Relaxed crystal structures

MgB4 (C2/m), relaxed in r2SCAN+rVV10:
{"group": "C2/m", "cell": {"a": 8.064, "b": 4.372, "c": 5.433, "beta": 112.11}, "sites": [["Mg", "4i", 0.6129, 0, 0.3472], ["B", "4i", 0.9029, 0, 0.3618], ["B", "4i", 0.8984, 0, 0.0268], ["B", "8j", 0.1872, 0.3089, 0.832]]}

LaBeB5 (P4mm), relaxed in r2SCAN:
{"group": "P4mm", "cell": {"a": 4.176, "c": 4.436}, "sites": [["La", "1a", 0, 0, 0.03], ["Be", "1b", 0.5, 0.5, 0.8266], ["B", "1b", 0.5, 0.5, 0.2351], ["B", "4f", 0.1997, 0.5, 0.5093]]}

LaB9 (P-3m1), relaxed in r2SCAN+rVV10:
{"group": "P-3m1", "cell": {"a": 5.874, "c": 7.168}, "sites": [["La", "2d", "1/3", "2/3", 0.6794], ["B", "6i", 0.0984, 0.9016, 0.3986], ["B", "6i", 0.2335, 0.7665, 0.2657], ["B", "6i", 0.4329, 0.5671, 0.0683]]}

Mg3BeB16 (Pm), relaxed in r2SCAN+rVV10:
{"group": "Pm", "cell": {"a": 5.747, "b": 4.39, "c": 7.063, "beta": 91.41}, "sites": [["Be", "1a", 0.757, 0, 0.3313], ["Mg", "1a", 0.2339, 0, 0.1716], ["Mg", "1b", 0.4548, 0.5, 0.6118], ["Mg", "1b", 0.956, 0.5, 0.8777], ["B", "1a", 0.6937, 0, 0.632], ["B", "1a", 0.201, 0, 0.8464], ["B", "1b", 0.2338, 0.5, 0.34], ["B", "1b", 0.7432, 0.5, 0.15], ["B", "1a", 0.0197, 0, 0.6519], ["B", "1a", 0.5248, 0, 0.8368], ["B", "1b", 0.923, 0.5, 0.3412], ["B", "1b", 0.427, 0.5, 0.1451], ["B", "2c", 0.0943, 0.1931, 0.4374], ["B", "2c", 0.6115, 0.1914, 0.063], ["B", "2c", 0.8442, 0.3064, 0.5575], ["B", "2c", 0.3525, 0.3098, 0.9227]]}

YMg3BeB15 (Pm), relaxed in r2SCAN:
{"group": "Pm", "cell": {"a": 5.469, "b": 4.381, "c": 7.816, "beta": 88.13}, "sites": [["Y", "1a", 0.5537, 0, 0.358], ["Mg", "1a", 0.06, 0, 0.1286], ["Mg", "1b", 0.4293, 0.5, 0.644], ["Mg", "1b", 0.9487, 0.5, 0.8528], ["B", "1a", 0.7249, 0, 0.6601], ["B", "1a", 0.2419, 0, 0.8559], ["B", "1b", 0.2632, 0.5, 0.3313], ["B", "1b", 0.779, 0.5, 0.1537], ["Be", "1a", 0.0781, 0, 0.6463], ["B", "1a", 0.5724, 0, 0.8581], ["B", "1b", 0.9286, 0.5, 0.3538], ["B", "1b", 0.4461, 0.5, 0.1394], ["B", "2c", 0.115, 0.1941, 0.4244], ["B", "2c", 0.6451, 0.1927, 0.0566], ["B", "2c", 0.8619, 0.3091, 0.5637], ["B", "2c", 0.3813, 0.3086, 0.9387]]}

MgB7 (Cmmm), relaxed in r2SCAN+rVV10:
{"group": "Cmmm", "cell": {"a": 6.662, "b": 8.817, "c": 4.575}, "sites": [["Mg", "4e", 0.25, 0.25, 0], ["B", "4g", 0.1174, 0, 0], ["B", "8n", 0, 0.4002, 0.203], ["B", "8o", 0.272, 0, 0.3042], ["B", "8q", 0.1568, 0.3292, 0.5]]}

YBe2B13 (C2/m), relaxed in r2SCAN+rVV10:
{"group": "I2/m", "cell": {"a": 10.431, "b": 5.856, "c": 8.333, "beta": 89.79}, "sites": [["Y", "4i", 0.2545, 0, 0.6278], ["Be", "4e", 0.25, 0.25, 0.25], ["Be", "4i", 0.3468, 0, 0.3649], ["B", "4i", 0.1486, 0, 0.3671], ["B", "4i", 0.0896, 0, 0.1698], ["B", "4i", 0.4053, 0, 0.1581], ["B", "4i", 0.1658, 0, 0.9628], ["B", "4i", 0.335, 0, 0.9634], ["B", "8j", 0.0572, 0.16, 0.8386], ["B", "8j", 0.4444, 0.1599, 0.8388], ["B", "8j", 0.0802, 0.2417, 0.0417], ["B", "8j", 0.4196, 0.2522, 0.0451]]}

MgBeB6 (Imma), relaxed in r2SCAN+rVV10:
{"group": "Imma", "cell": {"a": 6.3, "b": 10.412, "c": 8.325}, "sites": [["Mg", "4c", 0.25, 0.25, 0.25], ["Mg", "4e", 0, 0.25, 0.6141], ["B", "8h", 0, 0.0953, 0.1557], ["Be", "8h", 0, 0.1021, 0.3812], ["B", "8h", 0, 0.1653, 0.9533], ["B", "16j", 0.1533, 0.0509, 0.8315], ["B", "16j", 0.2273, 0.0829, 0.0329]]}

Mg3Si2B14 (Pm), relaxed in r2SCAN+rVV10:
{"group": "Pm", "cell": {"a": 5.77, "b": 4.462, "c": 7.621, "beta": 89.92}, "sites": [["Mg", "1a", 0.08, 0, 0.18], ["Mg", "1b", 0.5201, 0.5, 0.6695], ["Mg", "1b", 1.0248, 0.5, 0.8934], ["Si", "1b", 0.9479, 0.5, 0.3891], ["Si", "1b", 0.4728, 0.5, 0.2105], ["B", "1a", 0.7502, 0, 0.7006], ["B", "1a", 0.2568, 0, 0.8835], ["B", "1b", 0.2961, 0.5, 0.4272], ["B", "1b", 0.8131, 0.5, 0.153], ["B", "1a", 0.0755, 0, 0.6986], ["B", "1a", 0.5733, 0, 0.8838], ["B", "2c", 0.1588, 0.1851, 0.4963], ["B", "2c", 0.6671, 0.1837, 0.0829], ["B", "2c", 0.8949, 0.3013, 0.6244], ["B", "2c", 0.4036, 0.3046, 0.9667]]}

MgReB4 (Pbam), relaxed in r2SCAN:
{"group": "Pbam", "cell": {"a": 5.909, "b": 11.29, "c": 3.448}, "sites": [["Mg", "4g", 0.1232, 0.1501, 0], ["Re", "4g", 0.1331, 0.4154, 0], ["B", "4h", 0.2936, 0.3142, 0.5], ["B", "4h", 0.3689, 0.4696, 0.5], ["B", "4h", 0.3831, 0.051, 0.5], ["B", "4h", 0.4833, 0.1973, 0.5]]}

YWB4 (Pbam), relaxed in HSEsol:
{"group": "Pbam", "cell": {"a": 5.991, "b": 11.577, "c": 3.582}, "sites": [["Y", "4g", 0.1276, 0.1493, 0], ["W", "4g", 0.1295, 0.4163, 0], ["B", "4h", 0.2861, 0.314, 0.5], ["B", "4h", 0.3659, 0.4678, 0.5], ["B", "4h", 0.3865, 0.0472, 0.5], ["B", "4h", 0.4769, 0.1932, 0.5]]}

Mg3CdB16 (Pm), relaxed in r2SCAN+rVV10:
{"group": "Pm", "cell": {"a": 5.559, "b": 4.416, "c": 7.372, "beta": 90}, "sites": [["Cd", "1a", 0.5468, 0, 0.3701], ["Mg", "1a", 0.038, 0, 0.1387], ["Mg", "1b", 0.4575, 0.5, 0.6374], ["Mg", "1b", 0.9627, 0.5, 0.8631], ["B", "1a", 0.7253, 0, 0.657], ["B", "1a", 0.2213, 0, 0.8474], ["B", "1b", 0.273, 0.5, 0.3453], ["B", "1b", 0.776, 0.5, 0.1495], ["B", "1a", 0.0509, 0, 0.6476], ["B", "1a", 0.5492, 0, 0.8518], ["B", "1b", 0.9476, 0.5, 0.3499], ["B", "1b", 0.4455, 0.5, 0.1456], ["B", "2c", 0.1263, 0.1923, 0.436], ["B", "2c", 0.6304, 0.1935, 0.0612], ["B", "2c", 0.8707, 0.3102, 0.5656], ["B", "2c", 0.367, 0.308, 0.936]]}
